Relaxed structures: Pm-3n Nb3Au(100) on P21/c Pd7Se2(10-1)

2 cells of Nb3Au(100) on 1 of Pd7Se2(10-1), with [010] along [010]; the film is strained by +3.1% and +2.5% in the plane and −1.7% along its normal. The learned potential PET-MAD placed the film on the substrate, for up to three pairs of terminations. DFT then relaxed up to 6 Å on each side of the interface, with the rest of the substrate held and the rest of the film rigid, and the same atoms of each slab alone.

The interface (10 Au, 30 Nb, 35 Pd and 10 Se atoms), relaxed in r2SCAN+rVV10:
85
Lattice="5.3641 0 0 0 10.6619 0 0 0 38.4" pbc="T T F"
Se 3.906 5.776 7.396
Pd 4.552 0.146 7.975
Pd 4.925 3.083 7.961
Pd 2.042 7.183 8.15
Se 1.336 9.567 8.202
Pd 2.286 4.171 8.255
Pd 4.731 8.039 8.354
Pd 2.001 1.359 8.538
Pd 0.09 5.479 9.248
Se 4.124 1.714 9.773
Pd 2.954 9.523 10.084
Pd 0.852 2.971 10.45
Pd 3.306 6.739 10.47
Pd 0.332 10.627 10.578
Pd 3.537 3.954 10.701
Pd 0.643 7.828 10.924
Se 1.47 5.247 11.249
Pd 2.659 1.372 11.711
Se 3.952 8.417 12.177
Pd 4.833 5.654 12.628
Pd 4.931 2.803 12.821
Pd 1.84 9.56 12.823
Pd 2.249 6.715 13.121
Pd 4.522 10.62 13.119
Pd 2.151 3.864 13.314
Se 1.32 1.145 13.727
Pd 5.317 8.06 14.172
Se 4.136 4.141 14.774
Pd 0.83 5.505 15.13
Pd 3.004 9.37 15.254
Pd 3.205 1.428 15.415
Pd 0.591 2.592 15.579
Pd 3.545 6.428 15.574
Pd 0.474 10.486 15.732
Se 1.479 7.723 16.078
Pd 2.665 4.045 16.746
Pd 4.635 8.445 17.057
Pd 5.261 4.429 17.428
Se 4.486 1.64 17.635
Pd 2.903 10.44 17.962
Pd 3.868 6.343 18.5
Pd 1.474 2.15 18.557
Pd 1.395 7.674 18.624
Pd 0.353 10.311 18.618
Se 1.668 5.1 18.863
Nb 3.715 3.463 19.43
Nb 3.856 8.727 19.635
Nb 2.493 0.848 20.761
Nb 5.151 0.915 20.862
Nb 5.204 6.195 20.889
Au 1.102 3.429 20.994
Nb 2.563 6.225 21.014
Au 1.166 8.936 20.97
Nb 3.813 3.635 22.097
Nb 3.872 8.851 22.197
Au 3.79 0.929 23.372
Nb 1.191 4.909 23.425
Nb 1.115 10.277 23.439
Nb 1.134 2.187 23.466
Au 3.908 6.23 23.491
Nb 1.193 7.55 23.457
Nb 3.862 3.538 24.728
Nb 3.852 8.941 24.737
Nb 2.508 0.921 25.989
Nb 5.21 0.92 25.989
Au 1.177 3.587 25.991
Nb 2.508 6.252 25.989
Nb 5.21 6.251 25.989
Au 1.177 8.918 25.991
Nb 3.855 3.571 27.317
Nb 3.855 8.902 27.317
Au 3.856 0.902 28.471
Nb 1.168 2.235 28.538
Au 3.856 6.232 28.471
Nb 1.168 7.566 28.538
Nb 1.169 4.934 28.55
Nb 1.169 10.265 28.55
Nb 3.86 3.566 29.93
Nb 3.86 8.897 29.93
Nb 2.572 0.878 30.918
Nb 5.134 0.874 30.924
Nb 2.572 6.209 30.918
Nb 5.134 6.205 30.924
Au 1.176 3.534 31.013
Au 1.176 8.866 31.013

The strained slab of Pm-3n Nb3Au(100) alone (10 Au and 30 Nb atoms), relaxed in r2SCAN+rVV10:
40
Lattice="5.3641 0 0 0 10.6619 0 0 0 25.6" pbc="T T F"
Nb 3.853 3.562 7.181
Nb 3.855 8.88 7.181
Au 1.173 3.556 8.105
Au 1.174 8.887 8.105
Nb 2.563 0.891 8.357
Nb 5.148 0.892 8.356
Nb 2.562 6.222 8.357
Nb 5.148 6.223 8.357
Nb 3.856 3.561 9.566
Nb 3.857 8.895 9.566
Nb 1.173 2.185 10.77
Nb 1.173 4.943 10.761
Nb 1.173 7.516 10.77
Nb 1.173 10.274 10.761
Au 3.855 0.898 10.889
Au 3.855 6.229 10.888
Nb 3.851 3.565 12.167
Nb 3.851 8.895 12.167
Nb 2.502 0.907 13.373
Nb 5.204 0.907 13.374
Au 1.17 3.573 13.376
Nb 2.502 6.238 13.373
Nb 5.204 6.238 13.374
Au 1.17 8.904 13.376
Nb 3.849 3.557 14.701
Nb 3.849 8.888 14.701
Au 3.849 0.888 15.856
Nb 1.162 2.221 15.922
Nb 1.163 4.92 15.935
Au 3.849 6.219 15.856
Nb 1.162 7.552 15.922
Nb 1.163 10.251 15.935
Nb 3.854 3.553 17.315
Nb 3.854 8.884 17.315
Nb 2.566 0.864 18.303
Nb 5.128 0.86 18.308
Nb 2.566 6.195 18.303
Nb 5.128 6.191 18.308
Au 1.17 3.521 18.398
Au 1.17 8.852 18.398

The interface (10 Au, 30 Nb, 35 Pd and 10 Se atoms), relaxed in r2SCAN+rVV10:
85
Lattice="5.3641 0 0 0 10.6619 0 0 0 38.4" pbc="T T F"
Pd 2.685 9.741 7.378
Se 3.928 5.551 7.518
Pd 4.899 3.059 8.137
Pd 5.037 0.225 8.159
Pd 1.954 6.923 8.217
Pd 2.204 4.13 8.436
Pd 4.534 7.893 8.354
Pd 2.098 1.439 8.72
Se 1.133 9.102 8.997
Pd 0.019 5.46 9.495
Se 4.136 1.667 9.979
Pd 3.224 9.672 10.36
Pd 3.208 6.809 10.642
Pd 0.835 2.951 10.653
Pd 0.476 0.069 10.879
Pd 3.519 3.951 10.889
Pd 0.579 7.844 11.137
Se 1.462 5.215 11.458
Pd 2.693 1.434 11.975
Se 3.905 8.343 12.475
Pd 4.833 5.654 12.849
Pd 4.931 2.803 13.043
Pd 1.84 9.56 13.045
Pd 2.249 6.715 13.342
Pd 4.522 10.62 13.34
Pd 2.17 3.819 13.557
Se 1.19 1.188 13.88
Pd 5.344 8.062 14.438
Se 4.191 4.292 14.937
Pd 3.102 1.559 15.317
Pd 0.913 5.561 15.354
Pd 3.125 9.283 15.467
Pd 0.316 2.563 15.924
Pd 3.543 6.516 15.913
Pd 0.714 10.457 16.055
Se 1.406 7.776 16.454
Pd 2.701 3.961 16.825
Se 3.945 0.172 17.141
Pd 5.299 4.716 17.644
Pd 4.349 7.544 18.443
Pd 1.526 1.048 18.527
Pd 4.261 2.265 18.488
Pd 1.811 6.4 18.585
Pd 1.486 9.019 18.648
Se 1.647 3.469 18.977
Nb 3.817 4.962 19.605
Nb 4.44 10.289 19.558
Nb 0.152 2.276 20.942
Nb 0.173 7.721 20.854
Nb 2.9 7.686 20.856
Nb 2.911 2.295 20.993
Au 1.646 10.345 20.985
Au 1.296 5.161 21.073
Nb 4.075 4.915 22.168
Nb 4.29 10.342 22.16
Au 4.214 7.645 23.42
Nb 1.529 0.994 23.505
Au 4.227 2.308 23.515
Nb 1.53 3.615 23.47
Nb 1.53 6.372 23.532
Nb 1.538 8.962 23.462
Nb 4.221 5.012 24.769
Nb 4.218 10.285 24.78
Nb 0.209 2.3 26.027
Nb 2.871 2.301 26.026
Au 1.54 4.966 26.029
Nb 0.209 7.631 26.027
Nb 2.871 7.632 26.026
Au 1.54 10.297 26.029
Nb 4.219 4.95 27.354
Nb 4.219 10.281 27.354
Au 4.219 2.281 28.509
Au 4.219 7.612 28.509
Nb 1.532 0.983 28.588
Nb 1.531 3.614 28.575
Nb 1.532 6.313 28.588
Nb 1.531 8.945 28.575
Nb 4.223 4.946 29.968
Nb 4.223 10.277 29.968
Nb 0.133 2.254 30.961
Nb 2.935 2.258 30.955
Nb 0.133 7.585 30.961
Nb 2.935 7.589 30.955
Au 1.54 4.914 31.051
Au 1.54 10.245 31.051

The interface (10 Au, 30 Nb, 35 Pd and 10 Se atoms), relaxed in r2SCAN+rVV10:
85
Lattice="5.3641 0 0 0 10.6619 0 0 0 38.4" pbc="T T F"
Se 3.906 5.776 7.165
Pd 4.552 0.146 7.744
Pd 4.925 3.083 7.73
Pd 2.042 7.183 7.918
Pd 2.286 4.171 8.023
Se 1.336 9.567 7.971
Pd 4.731 8.039 8.123
Pd 2.001 1.359 8.307
Pd 0.09 5.479 9.016
Se 4.124 1.714 9.541
Pd 2.954 9.523 9.852
Pd 0.852 2.971 10.219
Pd 3.306 6.739 10.239
Pd 0.332 10.627 10.347
Pd 3.537 3.954 10.469
Pd 0.643 7.828 10.692
Se 1.47 5.247 11.017
Pd 2.659 1.372 11.48
Se 3.952 8.417 11.946
Pd 4.833 5.654 12.396
Pd 4.931 2.803 12.59
Pd 1.84 9.56 12.592
Pd 2.249 6.715 12.89
Pd 4.522 10.62 12.888
Pd 2.151 3.864 13.083
Se 1.228 1.188 13.411
Pd 5.35 8.033 13.885
Se 4.196 4.322 14.496
Pd 3.224 1.635 14.816
Pd 3.221 9.395 15.014
Pd 0.833 5.554 15.205
Pd 0.501 2.693 15.338
Pd 3.53 6.564 15.33
Pd 0.71 10.509 15.527
Se 1.404 7.909 15.824
Pd 2.78 3.95 16.428
Se 4 0.315 16.786
Pd 4.825 7.709 17.497
Pd 1.963 1.468 17.656
Pd 4.692 2.393 17.795
Pd 2.246 6.474 17.831
Pd 2.494 9.276 17.773
Pd 4.728 5.093 18.093
Se 1.55 4.129 18.54
Pd 0.103 10.021 18.698
Nb 3.221 0.397 19.95
Au 0.673 7.185 20.001
Nb 3.443 8.417 20.006
Au 0.548 1.676 20.138
Nb 3.296 3.033 20.059
Nb 3.35 5.797 20.157
Nb 0.466 4.463 21.129
Nb 0.841 9.747 21.257
Nb 1.996 1.69 22.538
Nb 4.673 7.008 22.537
Nb 2.029 7.185 22.526
Au 3.502 9.779 22.523
Nb 4.623 1.855 22.564
Au 3.161 4.406 22.57
Nb 0.553 4.432 23.746
Nb 0.727 9.758 23.796
Nb 3.328 0.438 25.078
Au 0.646 1.758 25.075
Nb 3.329 3.079 25.076
Nb 3.328 5.769 25.078
Au 0.646 7.089 25.075
Nb 3.329 8.41 25.076
Nb 0.646 4.423 26.355
Nb 0.646 9.754 26.355
Au 3.332 4.413 27.609
Au 3.332 9.744 27.609
Nb 2.006 1.748 27.677
Nb 4.655 1.749 27.68
Nb 2.006 7.079 27.677
Nb 4.655 7.08 27.68
Nb 0.652 4.405 28.901
Nb 0.652 9.736 28.901
Nb 3.332 0.388 30.113
Nb 3.33 3.107 30.108
Nb 3.332 5.719 30.113
Nb 3.33 8.438 30.108
Au 0.654 1.735 30.289
Au 0.654 7.066 30.289
Nb 0.63 4.398 31.282
Nb 0.63 9.729 31.282

The strained slab of Pm-3n Nb3Au(100) alone (10 Au and 30 Nb atoms), relaxed in r2SCAN+rVV10:
40
Lattice="5.3641 0 0 0 10.6619 0 0 0 25.6" pbc="T T F"
Au 0.646 1.774 7.157
Au 0.642 7.106 7.157
Nb 3.332 0.455 7.275
Nb 3.338 3.091 7.28
Nb 3.327 5.788 7.279
Nb 3.334 8.425 7.278
Nb 0.71 4.44 8.338
Nb 0.716 9.771 8.339
Nb 2.073 1.773 9.642
Nb 2.073 7.109 9.641
Nb 4.669 1.782 9.651
Au 3.381 4.444 9.738
Nb 4.669 7.107 9.651
Au 3.391 9.775 9.737
Nb 0.695 4.442 10.91
Nb 0.701 9.773 10.911
Nb 3.371 0.456 12.209
Au 0.69 1.776 12.206
Nb 3.372 3.098 12.206
Nb 3.371 5.787 12.209
Au 0.69 7.107 12.206
Nb 3.372 8.428 12.206
Nb 0.689 4.441 13.486
Nb 0.689 9.772 13.486
Au 3.375 4.431 14.739
Au 3.375 9.762 14.739
Nb 2.049 1.766 14.808
Nb 4.698 1.768 14.811
Nb 2.049 7.097 14.808
Nb 4.698 7.098 14.811
Nb 0.695 4.423 16.032
Nb 0.695 9.754 16.032
Nb 3.375 0.406 17.243
Nb 3.373 3.125 17.239
Nb 3.375 5.737 17.243
Nb 3.373 8.456 17.239
Au 0.698 1.754 17.419
Au 0.698 7.085 17.419
Nb 0.673 4.416 18.412
Nb 0.673 9.747 18.412
